Relaxed surfaces of CdZn2Te3 (Imm2)

Miller indices refer to the conventional cell with roughly a = 4.4 Å, b = 13.2 Å, c = 6.2 Å. A slab's termination, or an adsorbate's site, needn't be the most stable one. Unless it was free, the lattice is the bulk crystal's, which may come from another functional.

A (010) slab (2 Cd, 6 Te and 4 Zn atoms), relaxed in r2SCAN+rVV10 with the first 4 atoms held:
12
Lattice="4.3857 0 0 0 6.2394 0 0 0 25.3514" pbc="T T F"
Te 2.193 1.602 11.486
Zn 0 0.122 11.559
Cd 2.193 3.219 13.792
Te 0 4.966 13.792
Te 2.193 2 6.974
Cd 0 0.549 7.767
Zn 2.193 3.162 9.316
Te 0 4.671 9.534
Zn 0 0.06 16.091
Te 2.193 1.566 16.072
Zn 2.193 3.649 17.591
Te 0 4.846 18.273

A (010) slab (2 Cd, 6 Te and 4 Zn atoms), relaxed in r2SCAN+rVV10:
12
Lattice="4.3857 0 0 0 6.2394 0 0 0 25.5946" pbc="T T F"
Te 0 4.736 6.973
Zn 2.193 3.615 7.794
Cd 0 6.215 9.352
Te 2.193 1.731 9.558
Te 0 4.654 11.742
Zn 2.193 3.157 11.791
Zn 0 0.037 13.803
Te 2.193 1.535 13.853
Te 0 4.851 16.036
Cd 2.193 3.095 16.242
Zn 0 0.496 17.801
Te 2.193 1.616 18.621

A (100) slab (5 Cd, 15 Te and 10 Zn atoms), relaxed in r2SCAN+rVV10:
30
Lattice="6.2394 0 0 0 13.2043 0 0 0 23.1514" pbc="T T F"
Te 4.947 6.602 6.883
Te 4.678 2.344 7.035
Te 4.678 10.86 7.035
Cd 5.988 0 7.69
Zn 6.019 4.424 7.742
Zn 6.019 8.78 7.742
Cd 3.396 6.602 9.23
Te 1.966 0 9.348
Zn 3.388 2.238 9.316
Zn 3.388 10.967 9.316
Te 1.735 4.317 9.421
Te 1.735 8.887 9.421
Cd 0.242 0 11.576
Te 4.819 2.303 11.576
Zn 0.217 4.395 11.576
Te 5.009 6.602 11.576
Zn 0.217 8.81 11.576
Te 4.819 10.901 11.576
Te 1.735 4.317 13.73
Te 1.735 8.887 13.73
Te 1.966 0 13.803
Zn 3.388 2.238 13.835
Zn 3.388 10.967 13.835
Cd 3.396 6.602 13.922
Zn 6.019 4.424 15.41
Zn 6.019 8.78 15.41
Cd 5.988 0 15.461
Te 4.678 2.344 16.116
Te 4.678 10.86 16.116
Te 4.947 6.602 16.269

A (132) slab (5 Cd, 15 Te and 10 Zn atoms), relaxed in r2SCAN+rVV10 with the first 6 atoms held:
30
Lattice="7.6242 0 0 0.0302 10.7641 0 0 0 23.4102" pbc="T T F"
Te 1.172 4.429 11.593
Te 6.428 0.84 11.698
Zn 6.339 3.485 11.717
Zn 1.211 7.074 11.685
Cd 3.799 10.674 11.686
Te 3.715 7.875 11.817
Te 3.79 8.014 7.023
Te 6.394 0.536 7.148
Te 1.477 4.436 7.123
Cd 6.732 3.191 7.807
Zn 4.1 10.435 7.849
Zn 1.627 6.905 7.856
Te 2.411 0.89 9.411
Zn 2.446 3.557 9.398
Cd 4.996 7.118 9.395
Zn 7.58 10.704 9.431
Te 0.044 8.05 9.537
Te 4.969 4.31 9.616
Te 7.504 8.018 13.765
Te 5.118 4.42 13.88
Zn 7.547 10.662 13.949
Te 2.408 0.731 14.003
Cd 2.415 3.555 14.022
Zn 5.039 7.081 13.998
Zn 4.181 10.36 15.522
Zn 6.662 3.201 15.553
Cd 1.571 6.844 15.614
Te 6.383 0.707 16.172
Te 4.038 7.903 16.279
Te 1.203 4.245 16.468

A (130) slab (10 Cd, 30 Te and 20 Zn atoms), relaxed in r2SCAN+rVV10:
60
Lattice="6.2394 0 0 0 18.6403 0 0 0 29.9589" pbc="T T F"
Cd 0.189 6.297 8.514
Te 4.568 1.571 8.637
Te 2.083 4.484 8.587
Te 1.728 10.612 8.644
Zn 0.079 12.42 8.631
Te 4.728 14.278 8.613
Zn 0.1 18.536 8.665
Te 4.494 8.046 8.806
Te 1.863 16.856 8.812
Cd 0.162 3.114 10.23
Cd 3.213 12.477 10.248
Zn 3.24 6.203 10.296
Zn 0.084 9.296 10.315
Zn 3.261 18.571 10.321
Zn 0.11 15.527 10.352
Te 1.579 7.652 11.791
Te 1.828 1.527 11.863
Te 4.747 4.718 11.909
Te 4.946 10.932 11.86
Te 4.763 17.021 11.856
Te 1.586 14.029 11.966
Zn 3.255 3.117 13.409
Zn 0.11 6.173 13.407
Cd 3.205 9.327 13.374
Zn 3.23 15.518 13.4
Cd 0.112 0.024 13.487
Zn 0.111 12.453 13.481
Te 1.6 4.562 14.882
Te 4.959 7.788 14.946
Te 4.714 13.931 14.916
Te 1.594 10.934 15.043
Te 1.839 17.077 15.013
Te 4.719 1.663 15.077
Zn 0.135 3.108 16.55
Cd 3.232 6.201 16.472
Zn 3.231 12.412 16.478
Zn 3.23 0.051 16.552
Zn 0.111 9.347 16.558
Cd 0.085 15.538 16.585
Te 1.628 1.506 18.049
Te 4.705 10.836 17.993
Te 4.948 4.697 18.096
Te 1.643 7.844 18.103
Te 1.826 13.933 18.099
Te 4.699 17.213 18.168
Zn 0.141 6.294 19.638
Zn 3.229 9.338 19.607
Zn 3.204 15.569 19.644
Zn 0.121 0.022 19.663
Cd 3.281 3.11 19.729
Cd 0.094 12.388 19.711
Te 4.983 8.009 21.146
Te 1.374 16.819 21.152
Te 1.449 4.653 21.322
Zn 3.22 6.329 21.294
Te 1.608 10.587 21.346
Zn 3.199 12.445 21.328
Te 4.848 14.253 21.315
Te 5.203 1.74 21.372
Cd 3.309 18.568 21.445
